Relaxed structures from a DFT study of these cases:
- an O vacancy with added 2 H near the interface of amorphous Al2O3 on amorphous In3GaZn2O8
- an O vacancy near the interface of amorphous Al2O3 on amorphous In3GaZn2O8

They can include metastable forms and reference structures, such as a clean host or a free molecule. Learned potentials proposed many of the starting structures, and made any amorphous part.

A periodic cell (Al52Ga10H2In30O157Zn20, charge +4), relaxed in r2SCAN:
271
Lattice="11 0 0 0 11 0 0 0 26.1985" pbc="T T T"
In 8.323 3.644 0.202
O 0.354 10.238 0.215
O 7.53 9.544 0.375
In 2.496 3.862 0.513
Zn 3.558 0.474 0.733
O 5.625 7.175 0.681
Zn 6.899 0.358 0.807
Ga 5.73 5.274 1.015
O 9.203 5.286 1.091
In 3.547 7.553 1.106
In 9.431 9.301 1.136
O 5.969 3.235 1.154
In 0.068 6.226 1.236
O 1.393 7.911 1.171
Zn 10.936 2.538 1.484
O 3.863 5.224 1.487
O 9.041 2.267 1.629
O 3.376 9.834 1.774
Zn 1.422 9.87 1.889
O 3.321 2.078 2.029
O 1.005 4.04 2.088
O 0.764 0.991 2.528
O 9.485 7.666 2.54
O 6.108 0.422 2.608
In 5.292 2.272 2.808
O 6.5 5.508 2.775
Zn 8.451 5.934 2.788
O 8.997 10.555 2.845
O 4.106 7.39 3.169
Zn 8.627 2.961 3.268
Zn 4.182 4.999 3.423
O 0.799 6.624 3.447
Ga 2.247 1.617 3.478
Ga 10.49 0.214 3.634
In 4.285 9.611 3.647
O 0.521 9.597 3.703
O 9.438 4.519 3.921
Ga 10.596 7.936 3.976
In 0.723 4.606 4.054
O 6.184 9.014 4.078
In 6.096 6.994 4.273
Zn 2.51 7.128 4.291
In 7.36 10.697 4.265
O 3.026 0.216 4.465
O 4.989 3.435 4.47
O 7.835 1.918 4.689
O 2.766 5.263 4.734
O 1.726 2.798 4.756
H 8.72 1.736 5.118
O 8.028 6.722 5.076
O 10.31 1.189 5.158
O 3.053 8.661 5.311
Zn 1.598 9.921 5.352
O 5.879 0.31 5.717
O 10.616 7.924 5.787
In 8.915 4.965 5.917
O 5.09 6.53 6.048
In 6.088 2.371 6.117
O 0.081 4.718 6.064
O 8.421 10.119 6.107
Zn 0.307 2.636 6.199
In 3.075 3.883 6.219
Zn 3.921 0.329 6.26
In 8.682 8.035 6.7
O 7.314 3.937 6.845
O 4.09 2.159 6.85
Zn 0.329 6.44 7.013
O 0.86 10.467 7.013
In 9.914 0.243 7.104
In 3.985 7.925 7.127
Zn 5.883 5.336 7.304
O 9.819 2.297 7.576
O 1.631 2.97 7.609
O 9.391 6.177 7.592
O 4.308 9.991 7.58
In 6.57 10.465 7.73
O 1.851 7.446 7.777
O 6.971 8.409 7.825
O 4.122 4.62 8.049
O 6.507 1.558 8.183
Ga 0.972 9.083 8.205
In 8.068 2.77 8.66
O 10.254 8.618 8.678
H 9.146 9.753 8.836
O 8.716 10.657 8.839
In 3.413 2.702 8.861
O 6.657 5.614 9.025
In 0.245 3.03 9.236
O 4.375 7.765 9.231
Zn 8.621 5.656 9.287
O 0.029 1.029 9.834
O 9.369 3.927 9.821
Zn 2.313 7.243 9.827
In 6.542 7.848 9.784
O 1.881 9.432 9.764
In 3.99 9.876 9.76
O 3.494 0.926 9.97
O 6.063 10.226 9.956
In 4.905 5.12 10.177
O 1.95 3.558 10.268
Zn 5.973 1.274 10.409
Ga 10.258 7.886 10.412
Zn 1.653 0.314 10.509
O 4.847 3.044 10.505
O 8.535 7.192 10.491
O 0.59 6.668 10.627
O 7.913 1.731 10.704
In 9.42 0.241 10.869
O 3.269 6.136 11.128
O 5.989 6.492 11.385
O 10.036 9.383 11.563
In 1.58 5.01 11.838
Ga 3.58 2.287 11.86
In 8.966 3.09 11.948
O 3.682 9.489 11.945
O 2.121 1.116 12.216
Zn 7.81 6.493 12.241
O 10.811 3.89 12.356
In 4.482 7.479 12.381
O 5.122 1.312 12.585
O 7.793 4.618 12.595
O 6.194 8.716 12.722
O 9.967 1.194 12.811
O 3.083 3.786 12.808
Zn 5.342 10.402 12.767
Ga 0.77 1.357 13.411
Ga 9.932 8.888 13.35
O 8.628 7.601 13.578
In 2.377 9.445 13.592
O 0.613 8.278 13.704
O 1.005 5.526 14.01
O 3.317 7.532 14.003
Al 10.907 4.188 14.095
Ga 5.93 1.917 14.189
O 7.791 2.361 14.22
O 5.688 3.766 14.267
Al 7.456 4.218 14.285
Zn 3.859 4.393 14.4
O 1.18 10.918 14.497
O 0.757 2.737 14.616
In 7.08 8.669 14.591
O 6.32 10.716 14.607
O 9.389 9.952 14.801
O 9.368 4.53 14.886
Al 0.753 6.998 14.906
In 9.104 1.044 15.219
O 7.207 5.693 15.338
O 3.022 9.431 15.655
O 10.187 7.238 15.8
Al 3.594 7.669 15.839
O 5.221 1.631 15.939
O 4.021 5.779 15.851
Al 8.916 5.98 15.874
O 5.586 7.738 15.905
O 2.949 3.528 16.19
O 1.886 6.898 16.211
Al 1.754 10.54 16.205
Al 6.087 0.134 16.32
Al 9.755 8.941 16.296
Al 1.151 2.631 16.394
Al 5.724 5.902 16.385
O 10.306 2.076 16.64
Al 2.319 5.195 16.638
O 8.044 8.526 16.583
O 7.779 0.433 16.79
O 1.978 1.153 16.827
Al 4.491 2.923 16.938
O 0.582 4.305 16.923
O 0.248 9.733 16.911
O 5.678 4.234 17.236
Al 9.745 3.605 17.402
O 5.455 9.881 17.365
O 8.855 5.179 17.455
Al 6.508 8.32 17.471
O 7.997 2.917 17.812
O 3.817 7.794 17.819
O 6.598 6.469 17.94
Al 7.234 4.5 18.089
O 2.554 10.294 18.194
Al 4.049 9.443 18.334
Al 7.875 1.268 18.351
O 4.132 2.066 18.418
O 2.498 5.32 18.39
Al 0.802 9.655 18.648
Al 2.48 1.161 18.673
O 1.372 2.608 18.781
Al 2.668 6.988 18.891
Al 1.101 4.398 19.099
O 1.292 8.033 19.134
O 6.416 0.655 19.169
O 10.149 3.541 19.196
O 6.802 8.618 19.226
O 10.124 9.143 19.27
O 9.286 0.932 19.37
O 0.753 0.251 19.54
Al 10.844 1.898 19.535
O 0.027 5.777 19.495
Al 7.192 6.885 19.661
Al 4.997 1.602 19.925
O 7.473 4.796 19.852
Al 10.643 7.49 19.9
Al 9.399 5.097 19.985
O 8.901 6.866 20.008
O 4.504 9.43 20.129
Al 6.351 10.058 20.285
Al 9.446 10.398 20.265
O 3.301 0.929 20.392
O 3.414 6.843 20.486
O 1.874 4.34 20.846
O 5.907 6.472 20.84
O 5.834 2.918 20.912
O 7.94 10.263 21.088
Al 4.791 7.839 21.247
O 0.412 1.958 21.273
Al 6.077 4.727 21.266
Al 0.93 0.245 21.414
O 5.517 0.432 21.408
Al 3.762 10.54 21.49
Al 2.934 5.564 21.586
O 0.113 7.512 21.624
O 2.049 9.89 21.572
O 9.73 4.76 21.713
O 10.389 10.472 21.74
Al 1.393 3.143 22.043
O 6.135 8.829 21.968
Al 6.382 1.793 22.223
O 4.345 4.663 22.199
Al 1.683 8.214 22.378
Al 0.131 5.848 22.507
O 3.621 8.328 22.57
Al 7.55 9.547 22.648
O 8.082 2.21 22.675
O 1.907 6.389 22.745
O 7.121 4.856 22.793
Al 8.669 3.938 22.853
O 2.765 2.451 22.974
O 0.694 4.149 23.242
O 3.935 10.938 23.348
Al 10.462 10.068 23.433
O 0.967 0.478 23.48
Al 4.108 3.478 23.491
O 8.991 8.935 23.499
O 7.016 0.009 23.652
O 5.54 2.427 23.675
Al 2.613 0.931 23.882
O 0.732 8.86 23.885
O 10.193 6.053 24.008
Al 8.299 1.242 24.192
Al 6.557 5.798 24.21
O 5.006 6.474 24.152
Al 4.14 7.944 24.193
Al 5.367 10.795 24.379
O 9.268 3.664 24.508
Al 9.321 7.458 24.484
O 9.765 0.357 24.579
Al 10.96 4.264 24.804
O 7.603 7.124 24.867
O 5.389 9.104 24.865
Al 0.446 0.825 25.306
O 3.992 3.466 25.29
O 2.843 8.149 25.368
O 2.283 0.887 25.586
O 7.428 1.854 25.61
Al 5.669 2.65 25.567
O 6.553 4.619 25.552
Al 1.048 8.546 25.629
O 0.318 2.581 25.762
O 5.178 0.802 25.86
O 1.053 5.181 25.884
O 10.255 7.901 25.939
Al 6.578 8.232 25.856

A periodic cell (Al52Ga10H2In30O157Zn20, charge +4), relaxed in r2SCAN:
271
Lattice="11 0 0 0 11 0 0 0 26.1985" pbc="T T T"
O 0.345 10.215 0.226
In 8.346 3.558 0.317
O 7.546 9.482 0.357
In 2.534 3.87 0.498
O 5.634 7.165 0.684
Zn 6.791 0.217 0.776
Zn 3.563 0.474 0.75
Ga 5.765 5.27 1.031
O 6.005 3.222 1.148
O 9.213 5.274 1.081
In 3.551 7.55 1.116
In 9.436 9.256 1.147
In 0.078 6.207 1.241
O 1.392 7.89 1.173
Zn 0.038 2.563 1.501
O 3.88 5.248 1.463
O 9.188 2.269 1.743
O 3.342 9.805 1.755
Zn 1.409 9.862 1.903
O 3.401 2.084 2.01
O 1.085 4.086 2.109
O 5.868 0.144 2.539
O 0.855 0.981 2.538
O 9.507 7.63 2.562
In 5.457 2.184 2.786
O 6.509 5.518 2.805
Zn 8.47 5.847 2.795
O 8.994 10.524 2.842
O 4.148 7.422 3.186
Zn 4.097 4.973 3.375
Ga 2.342 1.654 3.47
O 0.843 6.674 3.49
Ga 10.495 0.253 3.577
Zn 8.899 2.725 3.555
In 4.366 9.657 3.571
O 0.514 9.632 3.741
O 9.512 4.491 3.941
O 7.246 1.961 4.049
Ga 10.6 7.955 4.006
In 0.766 4.659 4.076
In 7.355 10.739 4.245
In 6.098 6.998 4.309
Zn 2.549 7.186 4.328
O 4.724 3.385 4.392
O 6.162 9.042 4.351
O 3.131 0.272 4.501
O 1.735 2.804 4.753
O 2.788 5.318 4.794
O 10.13 1.376 4.985
O 8.032 6.738 5.123
O 3.099 8.707 5.349
Zn 1.672 9.992 5.34
In 6.138 2.504 5.741
O 10.594 7.915 5.818
O 6.047 0.415 5.886
In 8.967 5.004 5.908
Zn 0.269 2.678 6.143
O 0.124 4.747 6.105
O 8.418 10.101 6.105
In 3.127 3.831 6.179
O 5.188 6.557 6.169
Zn 4.051 0.394 6.261
O 7.31 3.912 6.662
In 8.671 8.041 6.762
O 0.762 10.541 6.933
In 9.82 0.377 6.978
O 4.309 2.227 6.961
Zn 0.354 6.476 7.024
In 4.021 7.963 7.166
Zn 5.916 5.283 7.369
O 1.652 2.894 7.546
O 9.714 2.404 7.551
O 9.385 6.175 7.629
O 4.389 10.043 7.59
O 1.844 7.528 7.785
In 6.619 10.445 7.751
H 5.581 1.891 8.018
O 4.098 4.686 8.109
O 7.053 8.406 8.073
Ga 0.928 9.171 8.153
O 6.415 1.577 8.447
In 7.938 3.034 8.684
O 10.225 8.69 8.678
H 9.136 9.858 8.779
O 8.68 10.753 8.796
In 3.315 2.799 8.918
In 0.188 3.072 9.138
O 6.823 4.883 9.07
Zn 8.609 5.746 9.334
O 4.378 7.868 9.298
O 1.839 9.518 9.721
In 3.95 9.958 9.74
O 10.992 1.101 9.822
Zn 2.337 7.294 9.8
O 3.422 0.974 9.925
O 9.431 4.007 9.852
O 6.042 10.344 10.048
O 1.843 3.661 10.214
In 4.943 5.108 10.158
In 6.618 8.259 10.151
Ga 10.285 7.963 10.405
Zn 1.605 0.378 10.48
O 8.553 7.254 10.525
Zn 5.99 1.366 10.593
O 4.767 3.056 10.574
O 7.922 1.822 10.707
O 0.622 6.765 10.656
In 9.399 0.313 10.849
O 3.281 6.128 11.101
O 6.042 6.497 11.255
O 10.009 9.45 11.561
In 1.555 5.059 11.826
Ga 3.545 2.312 11.907
In 9.036 3.16 11.896
O 3.688 9.504 11.945
O 2.101 1.141 12.205
Zn 7.855 6.447 12.223
In 4.478 7.462 12.29
O 10.838 3.936 12.406
O 6.263 8.724 12.508
O 5.111 1.325 12.605
O 7.787 4.605 12.599
O 9.957 1.231 12.829
O 3.032 3.812 12.825
Zn 5.315 10.388 12.789
Ga 9.936 8.92 13.341
Ga 0.764 1.352 13.423
O 8.629 7.616 13.543
In 2.379 9.414 13.584
O 0.606 8.261 13.69
O 1.032 5.53 14.048
O 3.396 7.526 13.972
Al 10.939 4.187 14.147
Ga 5.893 2 14.183
O 7.747 2.363 14.264
O 5.67 3.83 14.251
Al 7.471 4.22 14.293
Zn 3.824 4.441 14.396
In 7.055 8.597 14.535
O 1.186 10.896 14.479
O 0.764 2.716 14.639
O 6.25 10.566 14.584
O 9.396 9.961 14.795
O 9.369 4.524 14.891
Al 0.736 7.002 14.919
In 9.109 1.057 15.205
O 7.218 5.702 15.332
O 3.018 9.406 15.637
O 10.174 7.236 15.799
Al 3.603 7.654 15.83
O 5.206 1.601 15.894
O 4.014 5.773 15.863
Al 8.919 5.969 15.895
O 5.589 7.718 15.879
O 2.946 3.52 16.197
O 1.891 6.906 16.203
Al 1.755 10.517 16.194
Al 6.069 0.089 16.272
Al 9.741 8.944 16.288
Al 1.161 2.614 16.423
Al 5.725 5.88 16.38
Al 2.296 5.188 16.634
O 8.036 8.511 16.558
O 7.754 0.423 16.745
O 10.308 2.055 16.651
O 1.996 1.128 16.812
Al 4.488 2.9 16.924
O 0.565 4.304 16.879
O 0.247 9.717 16.902
O 5.689 4.205 17.212
Al 9.748 3.589 17.404
O 5.451 9.86 17.354
O 8.851 5.16 17.462
Al 6.512 8.306 17.459
O 8.001 2.893 17.809
O 3.828 7.772 17.814
O 6.591 6.452 17.93
Al 7.234 4.471 18.091
O 2.559 10.266 18.18
Al 7.872 1.235 18.324
Al 4.056 9.421 18.336
O 4.147 2.037 18.402
O 2.481 5.305 18.385
Al 0.807 9.632 18.641
Al 2.489 1.134 18.662
O 1.372 2.595 18.733
Al 2.676 6.969 18.891
Al 1.108 4.379 19.128
O 1.296 8.009 19.129
O 6.425 0.627 19.16
O 10.159 3.522 19.194
O 6.807 8.6 19.214
O 9.291 0.899 19.341
O 10.13 9.122 19.264
O 0.768 0.234 19.524
Al 10.848 1.87 19.515
O 0.03 5.753 19.512
Al 7.193 6.866 19.655
O 7.474 4.777 19.846
Al 5.013 1.581 19.919
Al 10.646 7.469 19.905
Al 9.398 5.074 19.997
O 8.903 6.846 20.003
O 4.508 9.406 20.127
Al 6.357 10.035 20.286
Al 9.448 10.376 20.258
O 3.311 0.912 20.375
O 3.423 6.814 20.482
O 1.889 4.304 20.849
O 5.916 6.452 20.841
O 5.851 2.895 20.909
O 7.946 10.245 21.085
O 0.429 1.94 21.247
Al 6.09 4.706 21.274
Al 4.796 7.815 21.253
Al 0.936 0.225 21.413
O 5.526 0.415 21.399
Al 3.766 10.526 21.477
Al 2.942 5.538 21.589
O 0.115 7.492 21.628
O 2.057 9.865 21.559
O 9.726 4.732 21.719
O 10.395 10.451 21.73
O 6.14 8.817 21.962
Al 1.395 3.115 22.055
Al 6.406 1.768 22.223
O 4.357 4.64 22.198
Al 1.687 8.191 22.382
Al 0.127 5.82 22.515
O 3.622 8.29 22.573
Al 7.557 9.532 22.648
O 8.1 2.191 22.689
O 1.903 6.357 22.741
O 7.131 4.829 22.799
Al 8.683 3.918 22.89
O 2.776 2.431 22.978
O 0.679 4.114 23.246
O 3.937 10.917 23.326
Al 10.467 10.051 23.428
O 0.972 0.466 23.458
Al 4.128 3.45 23.489
O 8.998 8.916 23.495
O 7.024 10.999 23.648
O 5.564 2.408 23.673
Al 2.617 0.903 23.879
O 0.741 8.847 23.885
O 10.175 6.02 24.002
Al 8.315 1.236 24.217
Al 6.571 5.76 24.223
O 5.024 6.451 24.159
Al 4.143 7.914 24.198
Al 5.367 10.776 24.355
Al 9.325 7.435 24.482
O 9.78 0.339 24.576
O 9.262 3.614 24.554
Al 10.959 4.217 24.822
O 7.61 7.099 24.851
O 5.394 9.086 24.853
Al 0.455 0.797 25.317
O 4.018 3.45 25.283
O 2.844 8.119 25.367
O 2.289 0.824 25.577
Al 5.702 2.645 25.569
O 6.586 4.592 25.567
Al 1.052 8.528 25.634
O 7.446 1.802 25.659
O 5.17 0.785 25.832
O 0.362 2.558 25.762
Al 6.58 8.193 25.832
O 1.054 5.158 25.878
O 10.262 7.876 25.933

A periodic cell (Al52Ga10H2In30O157Zn20, charge +4), relaxed in HSE06:
271
Lattice="11 0 0 0 11 0 0 0 26.1985" pbc="T T T"
O 0.325 10.206 0.221
In 8.344 3.562 0.309
O 7.543 9.472 0.35
In 2.546 3.905 0.503
Zn 3.557 0.483 0.741
O 5.618 7.181 0.664
Zn 6.775 0.199 0.767
Ga 5.762 5.292 1.029
O 6.003 3.228 1.147
O 9.213 5.265 1.088
In 3.55 7.574 1.109
In 9.42 9.245 1.141
In 0.053 6.221 1.205
O 1.388 7.877 1.152
Zn 0.054 2.545 1.484
O 3.885 5.26 1.463
O 9.198 2.293 1.73
O 3.332 9.808 1.754
Zn 1.401 9.861 1.893
O 3.412 2.064 2.024
O 1.119 4.047 2.113
O 5.868 0.142 2.537
O 0.858 0.965 2.546
O 9.521 7.629 2.547
In 5.465 2.172 2.77
O 6.494 5.556 2.8
Zn 8.464 5.845 2.796
O 8.992 10.515 2.838
O 4.145 7.447 3.17
Zn 4.104 4.941 3.37
Ga 2.344 1.642 3.474
Zn 8.894 2.72 3.544
O 0.851 6.656 3.475
Ga 10.492 0.238 3.574
In 4.353 9.66 3.563
O 0.513 9.622 3.736
O 9.504 4.487 3.943
O 7.244 1.948 4.04
Ga 10.618 7.942 3.986
In 0.767 4.651 4.059
In 7.352 10.736 4.245
In 6.084 7.019 4.314
Zn 2.566 7.162 4.319
O 6.144 9.057 4.339
O 4.743 3.361 4.372
O 3.137 0.263 4.511
O 1.733 2.799 4.749
O 2.799 5.291 4.792
O 10.137 1.36 4.979
O 8.009 6.739 5.117
Zn 1.671 9.976 5.341
O 3.09 8.689 5.351
In 6.148 2.509 5.725
O 10.573 7.893 5.793
O 6.088 0.432 5.913
In 8.96 5.02 5.894
Zn 0.26 2.688 6.142
O 0.113 4.75 6.081
O 8.432 10.09 6.082
In 3.115 3.807 6.175
O 5.19 6.573 6.174
Zn 4.085 0.404 6.266
O 7.32 3.906 6.65
In 8.663 8.042 6.737
O 4.328 2.247 6.949
O 0.745 10.518 6.929
In 9.818 0.364 6.958
Zn 0.341 6.482 7.014
In 4.013 7.968 7.161
Zn 5.905 5.269 7.366
O 1.657 2.902 7.543
O 9.72 2.377 7.555
O 9.368 6.182 7.61
O 4.417 10.032 7.575
O 1.837 7.534 7.786
In 6.628 10.45 7.766
H 5.595 1.896 8.026
O 4.101 4.676 8.124
O 7.081 8.426 8.069
Ga 0.925 9.174 8.17
O 6.416 1.583 8.468
In 7.946 3.029 8.672
O 10.231 8.691 8.697
H 9.141 9.863 8.775
O 8.699 10.758 8.784
In 3.307 2.812 8.929
In 0.189 3.054 9.135
O 6.82 4.865 9.068
Zn 8.605 5.741 9.322
O 4.388 7.879 9.28
O 1.86 9.523 9.716
In 3.962 9.955 9.722
O 3.442 0.961 9.85
O 0.015 1.101 9.834
O 9.434 3.993 9.832
Zn 2.323 7.302 9.801
In 6.608 8.242 10.121
O 6.045 10.319 10.054
O 1.825 3.698 10.188
In 4.94 5.109 10.156
Ga 10.268 7.968 10.417
Zn 1.649 0.401 10.475
O 8.542 7.246 10.523
Zn 5.997 1.372 10.599
O 4.746 3.064 10.592
O 7.939 1.819 10.714
O 0.614 6.784 10.68
In 9.424 0.324 10.848
O 3.281 6.14 11.092
O 6.027 6.51 11.239
O 9.982 9.453 11.571
In 1.548 5.07 11.819
In 9.044 3.172 11.884
Ga 3.576 2.36 11.962
O 3.666 9.508 11.959
O 2.123 1.209 12.187
Zn 7.84 6.461 12.234
In 4.464 7.472 12.281
O 10.837 3.946 12.404
O 5.124 1.336 12.623
O 7.809 4.609 12.615
O 6.225 8.707 12.551
O 9.986 1.246 12.803
O 3.045 3.868 12.833
Zn 5.295 10.386 12.804
Ga 0.782 1.364 13.413
Ga 9.924 8.933 13.354
O 8.605 7.649 13.555
In 2.378 9.381 13.607
O 0.591 8.274 13.72
O 1.007 5.545 14.037
O 3.412 7.518 13.98
Al 10.938 4.19 14.143
Ga 5.915 1.986 14.209
O 7.762 2.355 14.284
O 5.687 3.816 14.261
Al 7.484 4.212 14.303
Zn 3.848 4.447 14.418
O 1.235 10.911 14.462
O 0.771 2.724 14.638
In 7.03 8.604 14.551
O 6.252 10.581 14.603
O 9.418 9.99 14.808
O 9.376 4.521 14.903
Al 0.722 6.998 14.932
In 9.104 1.062 15.238
O 7.225 5.688 15.349
O 3.009 9.389 15.651
O 10.161 7.238 15.81
Al 3.6 7.641 15.841
O 5.215 1.603 15.915
O 4.023 5.773 15.889
Al 8.922 5.958 15.906
O 5.594 7.711 15.895
O 2.957 3.521 16.207
O 1.889 6.886 16.202
Al 1.758 10.519 16.192
Al 6.074 0.091 16.294
Al 9.738 8.951 16.286
Al 1.161 2.616 16.421
Al 5.734 5.879 16.397
O 10.31 2.064 16.648
O 8.029 8.539 16.555
Al 2.302 5.181 16.652
O 7.753 0.435 16.764
O 1.99 1.129 16.818
Al 4.495 2.902 16.94
O 0.576 4.297 16.896
O 0.25 9.716 16.9
O 5.697 4.204 17.229
Al 9.758 3.587 17.418
O 5.451 9.856 17.362
O 8.863 5.155 17.474
Al 6.516 8.306 17.466
O 8.013 2.897 17.827
O 3.821 7.77 17.821
O 6.606 6.451 17.936
Al 7.244 4.473 18.099
O 2.559 10.269 18.182
Al 7.873 1.243 18.341
Al 4.052 9.418 18.335
O 4.147 2.038 18.413
O 2.479 5.306 18.399
Al 0.807 9.631 18.638
Al 2.49 1.133 18.666
O 1.375 2.59 18.747
Al 2.673 6.969 18.9
Al 1.103 4.375 19.133
O 1.296 8.01 19.131
O 6.424 0.631 19.166
O 10.17 3.522 19.204
O 6.799 8.591 19.22
O 9.298 0.902 19.343
O 10.134 9.12 19.262
O 0.766 0.228 19.528
Al 10.856 1.868 19.523
O 0.03 5.753 19.516
Al 7.194 6.86 19.662
Al 5.011 1.577 19.927
O 7.474 4.783 19.854
Al 10.648 7.469 19.906
Al 9.4 5.079 19.999
O 8.905 6.846 20
O 4.505 9.408 20.125
Al 6.354 10.032 20.287
Al 9.455 10.376 20.252
O 3.313 0.906 20.376
O 3.425 6.813 20.488
O 5.917 6.452 20.849
O 5.844 2.898 20.919
O 1.888 4.307 20.855
O 7.949 10.245 21.072
Al 4.798 7.818 21.25
O 0.437 1.934 21.251
Al 6.086 4.707 21.285
Al 0.935 0.218 21.412
O 5.526 0.419 21.4
Al 3.765 10.521 21.474
Al 2.939 5.54 21.596
O 0.118 7.49 21.626
O 2.057 9.864 21.565
O 9.722 4.734 21.719
O 10.393 10.449 21.725
O 6.139 8.831 21.95
Al 1.394 3.116 22.054
Al 6.404 1.772 22.228
O 4.35 4.64 22.212
Al 1.683 8.189 22.38
Al 0.122 5.821 22.517
O 3.62 8.294 22.567
Al 7.554 9.547 22.638
O 8.093 2.208 22.69
O 1.899 6.36 22.743
O 7.126 4.835 22.808
Al 8.682 3.934 22.895
O 2.766 2.432 22.988
O 0.672 4.115 23.242
O 3.934 10.924 23.317
Al 10.459 10.05 23.42
O 0.965 0.458 23.45
Al 4.122 3.443 23.494
O 8.988 8.923 23.486
O 7.024 0.017 23.633
O 5.556 2.402 23.679
Al 2.607 0.896 23.871
O 0.73 8.844 23.881
O 10.158 6.023 23.988
Al 8.314 1.253 24.212
Al 6.565 5.769 24.226
O 5.03 6.478 24.158
Al 4.142 7.934 24.194
Al 5.367 10.798 24.339
Al 9.321 7.441 24.467
O 9.773 0.341 24.559
O 9.26 3.61 24.555
Al 10.964 4.174 24.821
O 7.608 7.106 24.843
O 5.395 9.108 24.838
Al 0.448 0.781 25.3
O 4.012 3.45 25.288
O 2.845 8.134 25.365
O 2.278 0.795 25.564
Al 5.701 2.647 25.574
O 6.582 4.609 25.577
Al 1.046 8.535 25.627
O 7.442 1.812 25.653
O 0.353 2.532 25.744
O 5.17 0.787 25.827
Al 6.57 8.197 25.81
O 1.032 5.13 25.886
O 10.253 7.877 25.924
